Relaxed point defects in TiBe2O4 (R-3)

Each is one defect in a periodic cell, named by the atoms that it adds and removes. Nearby atoms may have rearranged, and its site needn't be the most stable one. Unless it was free, the lattice is the bulk crystal's, which may come from another functional.

O in place of one Ti atom (Be24O49Ti11, charge +1, atomic moments summing to 2.5 μB), loosely relaxed in r2SCAN:
84
Lattice="0 -7.4146 -5.7595 6.4212 -3.7073 5.7595 -6.4212 -3.7073 5.7595" pbc="T T T"
O -1.79 -8.779 -3.596
O 2.14 -8.279 -3.544
Be -1.41 -9.525 -2.166
Be 2.58 -7.439 -2.203
Be -1.157 -5.119 -2.2
O 0.233 -9.688 -2.003
O -2.125 -6.409 -2.033
Be 1.385 -5.208 -0.914
O -0.196 -5.093 -0.88
O -1.904 -8.738 -0.833
O 1.842 -8.11 -0.71
Be -2.571 -7.263 -0.718
Be 1.064 -9.778 -0.614
O 4.298 -10.039 0.543
O -4.296 -9.845 0.545
O 1.988 -7.5 0.508
O 1.785 -6.126 0.522
O 0.107 -2.402 0.603
Be -3.738 -11.411 0.749
Be 5.307 -8.779 0.694
O 4.465 -7.365 0.676
O -2.092 -6.573 0.721
Ti -1.085 -5.049 0.716
O -2.213 -3.639 0.725
Be -1.548 -2.135 0.744
O -2.114 -11.26 0.768
O 0.295 -9.686 0.784
Ti -1.541 -9.536 0.758
Ti -4.938 -8.947 2.018
O 2.022 -11.268 2.144
Ti 3.79 -10.838 2.122
O 6.078 -8.879 2.122
O -4.273 -7.27 2.139
O 2.242 -3.826 2.121
Be 1.065 -9.96 2.179
Be -2.638 -7.146 2.154
Be 1.552 -5.278 2.21
Ti 1.105 -2.383 2.16
O -2.073 -8.717 2.327
O -0.054 -5.018 2.261
O 2.289 -8.859 2.512
O 2.052 -6.176 3.423
O 0.055 -9.946 3.483
O 4.318 -7.517 3.538
O -2.159 -6.247 3.455
Ti -1.083 -12.471 3.626
O -4.507 -9.721 3.596
Be -1.555 -9.581 3.644
Be 2.701 -7.689 3.6
O -6.078 -5.913 3.616
Ti 4.936 -5.814 3.607
Be -1.064 -4.997 3.601
Ti -3.76 -3.991 3.634
O -1.976 -3.64 3.6
O 4.306 -2.868 3.588
O -2.28 -11.068 3.749
Be 1.577 -12.705 4.985
O 2.237 -11.204 5.038
Ti 1.105 -9.781 5.012
O -1.779 -8.788 5.042
O 2.154 -8.276 5.039
O -4.395 -7.487 5.048
Ti -2.6 -7.146 5.014
Be -5.307 -6.111 5.049
Ti 1.562 -5.296 5.015
O -0.265 -5.169 5.03
O 2.134 -3.541 5.034
Be 3.778 -3.455 5.022
O -0.072 -12.46 5.165
O 4.295 -5.036 5.163
O -4.193 -4.893 5.21
Be -1.394 -9.524 6.461
Be 2.598 -7.587 6.472
Be -1.117 -5.13 6.479
O 0.225 -9.689 6.596
O -2.101 -6.424 6.594
O 1.917 -6.117 6.581
O -1.908 -8.752 7.78
O 2.159 -8.409 7.801
O -0.187 -5.146 7.812
Be 1.169 -9.68 7.925
Be -2.559 -7.272 7.909
Be 1.427 -5.345 7.929
O 1.823 -6.074 9.353

O in place of one Ti atom (Be24O49Ti11, charge -1, atomic moments summing to 0.9 μB), loosely relaxed in r2SCAN:
84
Lattice="0 -7.4146 -5.7595 6.4212 -3.7073 5.7595 -6.4212 -3.7073 5.7595" pbc="T T T"
O -1.815 -8.768 -3.569
O 2.136 -8.31 -3.531
Be 2.642 -7.513 -2.153
Be -1.208 -5.06 -2.233
Be -1.416 -9.459 -2.12
O -2.064 -6.418 -2.007
O 1.885 -6.104 -2.011
O 0.243 -9.553 -1.91
O -0.253 -4.855 -1.033
O -1.914 -8.699 -0.774
O 2.432 -8.4 -0.708
Be -2.531 -7.207 -0.678
Be 1.282 -5.227 -0.72
Be 1.194 -9.693 -0.587
O 2.873 -7.665 0.443
O 4.329 -10.131 0.548
O 4.279 -7.506 0.479
O -4.367 -9.836 0.624
O 0.12 -2.37 0.614
Be 5.312 -8.885 0.656
O -2.02 -6.524 0.735
O 1.072 -5.773 0.727
Ti -0.834 -5.092 0.722
O -2.137 -3.697 0.748
Be -3.76 -11.404 0.783
O -2.124 -11.226 0.77
O 0.353 -9.633 0.777
Ti -1.479 -9.519 0.775
Be -1.558 -2.191 0.772
O 1.992 -11.301 2.136
O 6.062 -8.879 2.078
O -4.28 -7.303 2.139
Be -2.628 -7.093 2.13
Be 1.401 -5.225 2.141
Ti 3.742 -10.807 2.177
Be 1.146 -9.895 2.16
Ti -4.95 -9.002 2.164
O 2.25 -3.773 2.167
Ti 1.048 -2.41 2.222
O -2.037 -8.663 2.318
O 2.364 -8.891 2.429
O -0.116 -4.634 2.472
O 4.237 -7.483 3.447
O 1.935 -6.179 3.405
O -2.191 -11.032 3.536
O 0.113 -9.858 3.473
Be 2.633 -7.709 3.489
O -2.19 -6.18 3.454
Ti -1.091 -12.49 3.599
Be -1.518 -9.552 3.601
Ti 4.919 -5.835 3.584
Ti -3.803 -4.01 3.609
O 4.337 -2.919 3.59
Be -1.115 -4.865 3.66
O -2.062 -3.549 3.709
Be 1.565 -12.702 5.027
O 2.253 -11.195 5.039
Ti 1.107 -9.788 5.021
O -1.803 -8.799 5.017
O 2.148 -8.293 5.016
O -4.378 -7.451 5.017
Ti -2.609 -7.132 4.995
Ti 1.503 -5.328 4.994
O 2.13 -3.595 5.031
Be 3.769 -3.517 5.023
O -0.085 -12.45 5.147
Be -5.321 -6.099 5.06
O -0.323 -5.157 5.078
O 4.292 -5.087 5.155
O -4.226 -4.85 5.214
Be -1.485 -9.548 6.42
Be 2.691 -7.619 6.45
Be -1.153 -5.119 6.487
O 0.116 -9.815 6.586
O -2.124 -6.42 6.597
O 1.931 -6.152 6.559
O -1.966 -8.784 7.74
O 2.121 -8.444 7.755
O -0.191 -5.174 7.798
Be 1.135 -9.721 7.905
Be -2.589 -7.282 7.9
Be 1.431 -5.37 7.905
O 0.337 -9.592 9.361
O 1.781 -6.089 9.37

O in place of one Ti atom (Be24O49Ti11, charge -3, atomic moments summing to 0.9 μB), loosely relaxed in r2SCAN:
84
Lattice="0 -7.4146 -5.7595 6.4212 -3.7073 5.7595 -6.4212 -3.7073 5.7595" pbc="T T T"
O -0.267 -5.297 -3.67
O -1.936 -8.751 -3.557
Be -1.546 -9.558 -2.189
Be -1.153 -5.07 -2.22
Be 2.567 -7.534 -2.118
O -2.008 -6.414 -2.001
O 1.944 -6.054 -1.888
O 2.064 -8.851 -1.537
O -0.244 -4.817 -1.006
Be 1.147 -9.831 -0.765
O -1.936 -8.713 -0.839
Be -2.528 -7.208 -0.705
Be 1.292 -5.172 -0.7
O 4.28 -10.086 0.542
O -4.22 -9.675 0.456
Be -3.741 -11.227 0.667
O -2.081 -11.207 0.724
O 0.361 -9.625 0.69
Ti -1.465 -9.491 0.723
Be 5.342 -8.866 0.687
O 4.491 -7.402 0.702
O 1.104 -5.724 0.731
O -2.028 -6.597 0.753
Ti -0.848 -5.143 0.752
O -2.095 -3.706 0.784
O 0.179 -2.267 0.797
Be -1.483 -2.181 0.848
O 3.131 -7.418 0.97
O -4.249 -4.803 2.028
O -4.427 -11.502 2.053
O 1.937 -11.277 2.118
Be 1.141 -9.852 2.117
Be 1.366 -5.151 2.149
Ti 3.672 -10.729 2.184
Ti -4.865 -9.183 2.162
O -4.306 -7.415 2.167
Be -2.667 -7.185 2.157
O 2.189 -3.656 2.225
O -2.071 -8.742 2.316
O 2.396 -8.942 2.441
O -0.206 -4.919 2.506
Ti 1.224 -2.108 2.465
Be 2.842 -7.488 2.734
O 2.04 -6.162 3.269
O 0.092 -9.794 3.427
O 4.334 -7.464 3.358
O -2.238 -6.3 3.494
Ti -1.13 -12.537 3.648
O -2.217 -11.085 3.625
Be -1.522 -9.595 3.61
Ti 4.971 -5.795 3.607
Ti -3.941 -3.992 3.621
O 4.357 -3.001 3.632
O -6.039 -5.845 3.655
Be -1.188 -4.981 3.684
O -2.182 -3.66 3.694
O -0.004 -2.488 3.752
Be 1.582 -12.576 4.985
O 2.262 -11.081 4.963
Ti 1.127 -9.647 4.975
Ti 1.503 -5.558 4.969
O -1.76 -8.817 5.051
O -4.384 -7.397 5.099
Ti -2.611 -7.178 5.065
O -0.342 -5.322 5.092
O 2.081 -3.832 5.06
Be 3.724 -3.574 5.057
O -0.086 -12.439 5.159
O 2.043 -8.144 5.156
Be -5.32 -6.045 5.224
O 4.368 -5.111 5.199
O -4.251 -4.794 5.249
Be -1.368 -9.543 6.481
Be 2.715 -7.606 6.521
Be -1.164 -5.133 6.504
O 0.214 -9.767 6.597
O 1.945 -6.16 6.646
O -2.181 -6.389 6.657
O -1.928 -8.739 7.761
O -0.237 -5.169 7.826
Be 1.188 -9.792 7.912
Be -2.63 -7.286 7.945
Be 1.396 -5.328 7.9
O 1.728 -6.032 9.351

Be in place of one O atom (Be25O47Ti12, charge +2), loosely relaxed in r2SCAN:
84
Lattice="0 -7.4146 -5.7595 6.4212 -3.7073 5.7595 -6.4212 -3.7073 5.7595" pbc="T T T"
O -1.794 -8.794 -3.612
O -0.29 -5.235 -3.645
Be -1.431 -9.551 -2.185
Be 2.46 -7.618 -2.18
Be -1.162 -5.12 -2.205
O 0.172 -9.768 -2.053
O -2.108 -6.425 -2.04
O 1.919 -6.098 -2.027
O -1.898 -8.742 -0.85
O 2.044 -8.433 -0.889
O -0.238 -5.049 -0.896
Be 1.135 -9.763 -0.747
Be -2.529 -7.255 -0.715
Be 1.326 -5.279 -0.741
O 4.255 -9.997 0.56
O -4.328 -9.873 0.568
O 0.091 -2.407 0.559
O 0.356 -9.642 0.738
Ti -1.472 -9.526 0.719
Be 5.515 -9.113 0.699
O -2.087 -6.558 0.714
O 1.59 -6.011 0.706
Ti -1.058 -5.039 0.732
O -2.214 -3.64 0.702
Be -1.551 -2.146 0.728
Be -3.708 -11.425 0.75
O -2.087 -11.236 0.803
Ti 2.26 -7.707 0.766
Ti -4.864 -9.024 2.125
O -4.27 -7.317 2.14
Be -2.633 -7.139 2.124
O 2.245 -3.771 2.129
Ti 1.066 -2.389 2.134
O -4.286 -11.997 2.16
O 2.016 -11.243 2.176
Ti 3.785 -10.872 2.156
Be 1.132 -9.887 2.169
Be 1.509 -5.237 2.153
O -2.025 -8.686 2.289
O -0.102 -4.904 2.322
O 2.234 -8.675 2.367
O -2.163 -6.255 3.443
O 2.055 -6.146 3.419
O 0.116 -9.861 3.482
Be -1.419 -9.447 3.52
O 4.306 -7.517 3.485
Ti -1.079 -12.452 3.625
Be 2.68 -7.691 3.584
O -6.055 -5.903 3.603
Ti 4.953 -5.834 3.634
Be -1.08 -4.959 3.615
Ti -3.81 -4.017 3.619
O -2.052 -3.64 3.616
O 4.268 -2.782 3.611
O -2.239 -10.951 3.795
Be 1.611 -12.718 5.011
O 2.265 -11.219 5.038
Ti 1.169 -9.792 5.013
O 2.16 -8.273 5.033
O -4.435 -7.511 5.02
Ti -2.728 -6.991 5.022
Be -5.337 -6.138 5.038
Ti 1.514 -5.334 5.004
O -0.312 -5.177 5.044
O 2.126 -3.62 5.028
Be 3.736 -3.453 5.019
O -1.86 -8.838 5.092
O -0.076 -12.461 5.174
Be -2.479 -10.31 5.2
O -4.088 -5.005 5.208
O 4.347 -5.002 5.159
Be 2.609 -7.578 6.474
Be -1.107 -5.114 6.481
O 0.2 -9.707 6.588
Be -1.171 -9.037 6.554
O -2.073 -6.426 6.609
O 1.907 -6.125 6.596
O -1.849 -8.64 7.85
O 2.158 -8.444 7.774
O -0.187 -5.125 7.833
Be 1.184 -9.723 7.927
Be -2.599 -7.206 7.949
Be 1.439 -5.333 7.929
O 1.792 -6.087 9.368

Be in place of one O atom (Be25O47Ti12, charge +4), loosely relaxed in r2SCAN:
84
Lattice="0 -7.4146 -5.7595 6.4212 -3.7073 5.7595 -6.4212 -3.7073 5.7595" pbc="T T T"
O -0.127 -5.16 -3.693
Be -1.457 -9.561 -2.187
Be -1.114 -5.116 -2.234
Be 2.533 -7.68 -2.058
O -2.113 -6.409 -2.104
O 0.149 -9.718 -2.039
O 1.853 -6.229 -1.917
O -2.027 -8.758 -0.886
O -0.233 -5.098 -0.858
Be -2.567 -7.231 -0.761
Be 1.035 -9.778 -0.687
O 2.048 -8.473 -0.71
Be 1.374 -5.302 -0.687
O 4.239 -9.951 0.605
O -4.31 -9.874 0.556
O -2.27 -3.65 0.644
O 0.067 -2.409 0.573
Be -3.743 -11.473 0.733
O -2.143 -11.22 0.747
O 0.173 -9.674 0.713
Ti -1.629 -9.501 0.716
O -2.142 -6.63 0.697
O 1.883 -6.044 0.736
Ti -1.131 -5.066 0.718
Be -1.572 -2.167 0.708
Be 5.656 -9.426 0.758
Ti 2.614 -7.69 0.752
O -4.538 -7.324 1.931
Be 0.969 -9.867 2.088
Be -2.782 -7.076 2.081
O 2.211 -3.738 2.15
Ti 1.049 -2.343 2.147
O -1.84 -1.406 2.134
O -4.282 -11.959 2.208
O 1.933 -11.174 2.182
Ti 3.715 -10.938 2.158
O 2.047 -8.532 2.234
Be 1.547 -5.232 2.156
Ti -4.464 -9.162 2.255
O -0.105 -5.005 2.26
O -2.435 -8.782 2.369
O 4.275 -7.542 3.285
O -0.024 -9.82 3.421
O -2.311 -6.211 3.352
O 2.13 -6.069 3.445
Be 2.634 -7.614 3.539
Ti 4.839 -5.806 3.602
Be -1.125 -4.994 3.559
Ti -3.829 -3.976 3.61
O -2.07 -3.649 3.56
O 4.276 -2.765 3.65
Ti -1.079 -12.426 3.695
Be -1.656 -9.528 3.714
O -2.277 -11.057 3.936
Ti 1.085 -9.689 4.877
O -4.446 -7.513 4.943
Be 1.656 -12.681 4.999
O 2.185 -11.114 4.976
O 2.079 -8.204 4.965
Ti -2.728 -6.96 4.998
Be -5.386 -6.15 5.029
Ti 1.447 -5.306 5.014
O -0.386 -5.217 5.009
Be 3.687 -3.451 5.02
O -1.779 -8.617 5.052
O 2.079 -3.602 5.075
O -4.18 -4.962 5.178
O 4.317 -4.986 5.162
O -0.022 -12.333 5.382
Be -1.245 -8.929 6.454
Be 2.553 -7.533 6.462
Be -1.165 -5.097 6.484
O 0.059 -9.843 6.555
O -2.159 -6.366 6.619
O 1.849 -6.087 6.604
Be 0.38 -11.37 6.843
O -1.885 -8.617 7.797
O 2.055 -8.402 7.754
Be -2.629 -7.151 7.948
Be 1.354 -5.293 7.929
O -0.269 -5.065 7.859
Be 1.095 -9.597 7.988
O 0.259 -9.609 9.355
O 1.72 -6.047 9.376

Be in place of one O atom (Be25O47Ti12, charge +3, atomic moments summing to 0.8 μB), loosely relaxed in r2SCAN:
84
Lattice="0 -7.4146 -5.7595 6.4212 -3.7073 5.7595 -6.4212 -3.7073 5.7595" pbc="T T T"
O -0.143 -5.378 -3.606
Be -1.416 -9.595 -2.212
Be -1.11 -5.192 -2.211
Be 2.496 -7.671 -2.091
O -2.1 -6.456 -2.049
O 2.069 -6.029 -1.898
O -1.899 -8.788 -0.875
Be 1.138 -9.809 -0.783
O 1.926 -8.417 -0.839
O -0.224 -5.151 -0.834
Be -2.54 -7.295 -0.739
Be 1.315 -5.157 -0.724
O 4.345 -10.071 0.585
O -4.204 -9.843 0.557
O 2.105 -5.973 0.556
O 0.091 -2.321 0.555
Ti -1.543 -9.513 0.737
Be 5.665 -9.301 0.735
O -2.091 -6.654 0.72
Ti -1.123 -5.097 0.749
O -2.212 -3.651 0.685
Be -1.557 -2.149 0.705
Be -3.661 -11.405 0.756
O -2.034 -11.249 0.801
O 0.331 -9.591 0.766
Ti 1.53 -7.794 0.863
O -4.307 -7.302 2.128
Be -2.655 -7.166 2.146
Be 1.707 -5.197 2.088
O 2.275 -3.693 2.093
Ti 1.089 -2.311 2.107
O -1.813 -1.418 2.142
O -4.263 -11.907 2.195
O 2.001 -11.256 2.183
Ti 3.784 -10.916 2.153
Be 1.068 -9.979 2.233
Ti -4.717 -9.046 2.154
O 0.012 -5.077 2.209
O -2.15 -8.765 2.349
O 2.076 -8.679 2.404
O 4.355 -7.597 3.405
O -2.14 -6.261 3.42
O 2.18 -6.122 3.358
O 0.025 -9.949 3.534
Be 2.718 -7.711 3.532
Be -1.509 -9.496 3.642
Ti 4.892 -5.864 3.578
Be -0.977 -5.016 3.573
Ti -3.743 -4.021 3.577
O -1.968 -3.705 3.552
O 4.278 -2.736 3.633
Ti -1.086 -12.381 3.712
O 0.19 -2.396 3.665
O -2.325 -10.959 4.072
Be 1.65 -12.723 5
O 2.257 -11.207 5.025
Ti 1.169 -9.772 5.006
O 2.162 -8.244 5.005
O -4.494 -7.419 4.989
Ti -2.793 -6.822 5.036
Be -5.389 -6.067 5.01
Ti 1.602 -5.355 4.984
O -0.232 -5.193 5.02
O 2.147 -3.617 5.043
Be 3.767 -3.453 5.025
Be -3.174 -9.824 5.06
O -1.995 -8.721 5.101
O 4.3 -5.047 5.121
O -0.018 -12.555 5.201
O -4.044 -4.987 5.203
O 0.155 -9.652 6.544
Be -1.195 -8.915 6.482
Be 2.6 -7.574 6.458
Be -1.02 -5.119 6.501
O -2.018 -6.394 6.614
O 1.904 -6.127 6.603
O -1.872 -8.623 7.815
O 2.162 -8.455 7.754
Be 1.132 -9.695 7.906
Be 1.432 -5.349 7.947
O -0.189 -5.105 7.903
Be -2.552 -7.151 7.962
O 0.313 -9.572 9.339
O 1.873 -6.098 9.363

Be in place of one O atom (Be25O47Ti12, charge +1, atomic moments summing to 0.9 μB), loosely relaxed in r2SCAN:
84
Lattice="0 -7.4146 -5.7595 6.4212 -3.7073 5.7595 -6.4212 -3.7073 5.7595" pbc="T T T"
O -1.802 -8.797 -3.607
O -0.289 -5.243 -3.643
Be -1.429 -9.545 -2.18
Be 2.482 -7.614 -2.174
Be -1.16 -5.123 -2.206
O 0.176 -9.756 -2.055
O -2.11 -6.425 -2.046
O 1.931 -6.092 -2.014
O 2.043 -8.443 -0.895
O -0.243 -5.061 -0.898
O -1.894 -8.735 -0.849
Be 1.137 -9.769 -0.749
Be -2.533 -7.255 -0.724
Be 1.351 -5.214 -0.733
O 4.279 -10.014 0.549
O -4.321 -9.862 0.574
O 0.083 -2.395 0.569
O 0.358 -9.635 0.736
Ti -1.478 -9.527 0.723
Be 5.528 -9.115 0.695
Ti 2.253 -7.682 0.746
O -2.079 -6.569 0.691
O 1.568 -5.996 0.717
Ti -1.061 -5.047 0.731
O -2.221 -3.654 0.706
Be -1.556 -2.158 0.734
Be -3.714 -11.42 0.753
O -2.091 -11.235 0.803
Ti 3.789 -10.873 2.146
Ti -4.855 -9.016 2.138
O -4.272 -7.309 2.123
Be -2.627 -7.109 2.123
Ti 1.072 -2.394 2.133
O -4.287 -11.992 2.167
O 2.024 -11.25 2.165
Be 1.144 -9.89 2.16
Be 1.506 -5.225 2.159
O 2.252 -3.773 2.159
O -2.018 -8.676 2.298
O 2.241 -8.667 2.336
O -0.096 -4.875 2.321
O -2.193 -6.189 3.358
O 2.036 -6.158 3.422
O 0.128 -9.865 3.462
Be -1.412 -9.444 3.538
O 4.304 -7.524 3.492
Ti -1.068 -12.462 3.628
Be 2.677 -7.7 3.57
O -6.066 -5.903 3.601
Ti 4.947 -5.838 3.636
Be -1.112 -4.972 3.592
Ti -3.794 -4.03 3.615
O -2.044 -3.62 3.623
O 4.304 -2.83 3.633
O -2.236 -10.957 3.8
Be 1.6 -12.72 5.01
O 2.264 -11.219 5.022
Ti 1.152 -9.804 5.018
O 2.148 -8.284 5.021
O -4.456 -7.482 5.02
Ti -2.682 -6.932 5.022
Be -5.322 -6.163 5.04
Ti 1.489 -5.342 5.001
O -0.343 -5.218 5.037
O 2.121 -3.631 5.034
Be 3.743 -3.474 5.01
O -1.803 -8.873 5.09
O -0.067 -12.451 5.189
Be -2.475 -10.3 5.203
O -4.109 -4.972 5.218
O 4.329 -5.028 5.173
Be -1.171 -9.033 6.545
Be 2.599 -7.586 6.466
Be -1.124 -5.141 6.507
O 0.198 -9.714 6.605
O 1.898 -6.131 6.585
O -2.062 -6.425 6.684
O -1.87 -8.676 7.846
O 2.13 -8.431 7.766
O -0.175 -5.109 7.83
Be 1.18 -9.72 7.93
Be 1.428 -5.34 7.929
Be -2.58 -7.208 7.965
O 1.782 -6.105 9.37

Be in place of one O atom (Be25O47Ti12, charge -1, atomic moments summing to 0.8 μB), loosely relaxed in r2SCAN:
84
Lattice="0 -7.4146 -5.7595 6.4212 -3.7073 5.7595 -6.4212 -3.7073 5.7595" pbc="T T T"
O 2.079 -8.33 -3.593
Be 2.514 -7.577 -2.165
O 1.85 -6.086 -2.186
Be -1.27 -5.099 -2.243
Be -1.447 -9.569 -2.147
O 0.158 -9.735 -2.01
Be 1.237 -5.263 -1
O -0.28 -5.051 -1.005
O -1.962 -8.735 -0.846
O 1.994 -8.284 -0.817
Be 1.148 -9.636 -0.704
Be -2.614 -7.243 -0.717
O 4.275 -10.014 0.535
O -4.355 -9.845 0.536
O 0.095 -2.483 0.588
O 0.285 -9.711 0.692
Ti -1.526 -9.544 0.731
Be 5.245 -8.69 0.691
Ti 2.541 -7.338 0.727
O 4.387 -7.334 0.688
O -2.025 -6.594 0.723
Ti -0.964 -5.09 0.725
Be 2.305 -4.749 0.65
O -2.193 -3.71 0.706
Be -1.549 -2.213 0.74
Be -3.79 -11.422 0.757
O -2.162 -11.257 0.771
Ti -4.993 -8.97 2.02
O 2.064 -11.203 2.065
Ti 3.842 -10.896 2.096
Be 1.13 -9.82 2.094
O 6.018 -8.889 2.107
O 2.262 -3.94 2.051
O -4.22 -7.338 2.179
Be -2.594 -7.164 2.19
Ti 1.052 -2.445 2.183
O -1.777 -1.432 2.155
O -1.982 -8.721 2.326
O 2.034 -8.459 2.259
Be 1.353 -5.346 2.383
O -0.147 -4.92 2.438
O 0.128 -10.073 3.354
O 4.184 -7.515 3.545
O -2.201 -6.307 3.493
Ti -1.09 -12.414 3.603
O -2.281 -11.042 3.617
Be -1.426 -9.634 3.569
Be 2.551 -7.704 3.592
O 1.952 -6.146 3.591
O -6.037 -6.011 3.64
Ti -3.853 -3.988 3.646
O 4.299 -2.832 3.595
O 4.238 -10.129 3.694
Ti 4.97 -5.881 3.674
Be -1.188 -5.033 3.676
O -2.081 -3.653 3.662
Be 1.542 -12.655 4.998
Ti 0.969 -9.778 5.019
O -1.251 -8.851 5.002
O 2.133 -3.548 4.967
Be 3.764 -3.443 5.007
O 2.192 -11.158 5.05
O 2.065 -8.321 5.051
O -4.406 -7.551 5.122
Ti -2.401 -7.365 5.107
Be -5.295 -6.151 5.069
Ti 1.472 -5.251 5.118
O -0.361 -5.186 5.091
O -0.108 -12.391 5.168
O 4.344 -5.022 5.189
O -4.29 -4.866 5.219
Be -1.336 -9.614 6.513
Be 2.611 -7.629 6.473
Be -1.176 -5.125 6.504
O -2.104 -6.454 6.646
O 1.949 -6.133 6.629
O 0.256 -9.872 6.705
O 2.132 -8.439 7.809
O -0.183 -5.136 7.792
O -1.776 -8.738 7.871
Be 1.43 -5.294 7.931
Be 1.217 -9.769 7.96
Be -2.498 -7.294 7.962
O 1.778 -6.029 9.359

Be in place of one Ti atom (Be25O48Ti11, charge -2), relaxed in r2SCAN:
84
Lattice="0 -7.4146 -5.7595 6.4212 -3.7073 5.7595 -6.4212 -3.7073 5.7595" pbc="T T T"
O -1.819 -8.768 -3.602
O 2.116 -8.277 -3.572
Be -1.419 -9.52 -2.176
Be -1.135 -5.115 -2.146
O 0.2 -9.694 -2.024
Be 2.571 -7.592 -2.002
O -2.091 -6.414 -2.013
O 1.92 -6.09 -2.031
O -1.928 -8.736 -0.842
O -0.171 -5.099 -0.827
Be 1.232 -9.583 -0.664
O 2.166 -8.356 -0.71
Be -2.577 -7.251 -0.718
Be 1.47 -5.379 -0.617
O 4.363 -10.059 0.547
O -4.373 -9.834 0.585
O 0.088 -2.433 0.595
O -2.142 -11.243 0.714
O 0.293 -9.67 0.719
Ti -1.504 -9.534 0.737
Be 5.208 -8.625 0.728
Be 2.631 -7.601 0.695
O 4.268 -7.39 0.712
O -2.115 -6.561 0.726
O 1.827 -6.11 0.731
Ti -1.063 -5.051 0.745
O -2.24 -3.655 0.735
Be -1.561 -2.147 0.745
Be -3.774 -11.385 0.757
O 2.026 -11.177 2.142
Ti 3.795 -10.785 2.129
Be 1.184 -9.712 2.096
Be -2.669 -7.152 2.146
Be 1.604 -5.352 2.069
Ti -4.934 -9.017 2.161
O 6.09 -8.871 2.165
O 2.264 -8.551 2.16
O -4.299 -7.303 2.158
O 2.247 -3.785 2.152
Ti 1.097 -2.38 2.167
O -2.076 -8.699 2.296
O -0.088 -4.975 2.309
O 0.112 -9.794 3.431
Be 2.654 -7.717 3.447
O -2.193 -6.251 3.453
O 2.094 -6.123 3.454
Ti -1.091 -12.453 3.624
O -2.219 -11.047 3.57
Be -1.536 -9.564 3.596
O 4.299 -7.543 3.625
O -6.106 -5.944 3.609
Ti 4.891 -5.843 3.603
Be -1.096 -4.987 3.605
Ti -3.825 -3.969 3.612
O -2.039 -3.632 3.595
Be 1.535 -12.662 5.036
O 2.238 -11.185 5.032
Ti 1.061 -9.784 5.013
O -1.79 -8.805 5.017
O 2.102 -8.281 5
Ti -2.603 -7.173 5.022
Be -5.33 -6.147 5.041
Ti 1.532 -5.276 4.989
O -0.315 -5.183 5.025
O 2.151 -3.574 5.033
Be 3.786 -3.448 5.027
O -4.381 -7.487 5.059
O -0.092 -12.345 5.169
O 4.327 -5.036 5.171
O -4.26 -4.854 5.186
Be 2.567 -7.58 6.44
Be -1.533 -9.682 6.464
Be -1.141 -5.112 6.47
O 0.157 -9.758 6.592
O -2.104 -6.419 6.602
O 1.911 -6.092 6.58
O -1.92 -8.748 7.787
O 2.09 -8.413 7.782
O -0.191 -5.105 7.797
Be 1.118 -9.727 7.909
Be -2.568 -7.272 7.919
Be 1.423 -5.259 7.908
O -2.087 -6.584 9.353
O 1.78 -6.033 9.362

Be in place of one Ti atom (Be25O48Ti11, charge -1, atomic moments summing to 0.8 μB), loosely relaxed in r2SCAN:
84
Lattice="0 -7.4146 -5.7595 6.4212 -3.7073 5.7595 -6.4212 -3.7073 5.7595" pbc="T T T"
O -1.798 -8.802 -3.599
O 2.133 -8.279 -3.558
Be -1.407 -9.533 -2.16
Be -1.143 -5.119 -2.157
O 0.223 -9.665 -2.003
Be 2.595 -7.564 -2.038
O -2.1 -6.417 -2.027
O 1.909 -6.103 -2.023
O -1.93 -8.74 -0.841
O -0.178 -5.094 -0.841
Be 1.225 -9.628 -0.651
O 2.17 -8.317 -0.671
Be -2.579 -7.254 -0.72
Be 1.459 -5.355 -0.624
O 4.359 -10.065 0.547
O -4.379 -9.833 0.592
O 0.096 -2.431 0.591
O -2.141 -11.239 0.727
O 0.301 -9.661 0.715
Ti -1.504 -9.531 0.739
Be 5.249 -8.706 0.723
O 4.222 -7.416 0.713
O -2.111 -6.576 0.726
O 1.808 -6.094 0.733
Ti -1.06 -5.065 0.739
O -2.235 -3.668 0.715
Be -1.551 -2.169 0.741
Be -3.77 -11.387 0.756
Be 2.51 -7.565 0.783
O 2.042 -11.163 2.145
Ti 3.822 -10.838 2.126
Be 1.184 -9.703 2.096
Be -2.665 -7.158 2.147
Be 1.581 -5.329 2.081
O 2.245 -3.775 2.15
Ti -4.93 -9.012 2.164
O 6.082 -8.862 2.151
O 2.223 -8.496 2.156
O -4.3 -7.305 2.157
Ti 1.097 -2.374 2.165
O -2.089 -8.717 2.303
O -0.087 -4.959 2.307
O 0.114 -9.798 3.431
Be 2.63 -7.694 3.46
O -2.181 -6.262 3.456
O 2.088 -6.103 3.459
O 1.769 -13.44 3.604
Ti -1.071 -12.476 3.607
O -2.207 -11.066 3.628
Be -1.531 -9.569 3.595
O 4.294 -7.538 3.556
O -6.108 -5.94 3.607
Ti 4.898 -5.836 3.604
Be -1.094 -4.988 3.605
Ti -3.829 -3.964 3.607
O -2.036 -3.635 3.601
Be 1.537 -12.661 5.039
O 2.234 -11.184 5.034
Ti 1.06 -9.786 5.012
O -1.806 -8.828 5.021
O 2.099 -8.278 4.994
O -4.383 -7.484 5.047
Ti -2.606 -7.175 5.019
Be -5.324 -6.138 5.038
Ti 1.538 -5.262 5
O -0.305 -5.167 5.023
O 2.173 -3.554 5.035
Be 3.805 -3.466 5.026
O -0.108 -12.351 5.176
O 4.329 -5.044 5.177
O -4.252 -4.85 5.183
Be -1.51 -9.625 6.446
Be 2.571 -7.58 6.439
Be -1.138 -5.107 6.46
O 0.138 -9.787 6.593
O -2.095 -6.422 6.597
O 1.926 -6.086 6.579
O -1.93 -8.767 7.774
O 2.087 -8.415 7.778
O -0.178 -5.096 7.781
Be 1.117 -9.727 7.908
Be -2.57 -7.276 7.906
Be 1.436 -5.251 7.905
O -2.071 -6.6 9.346
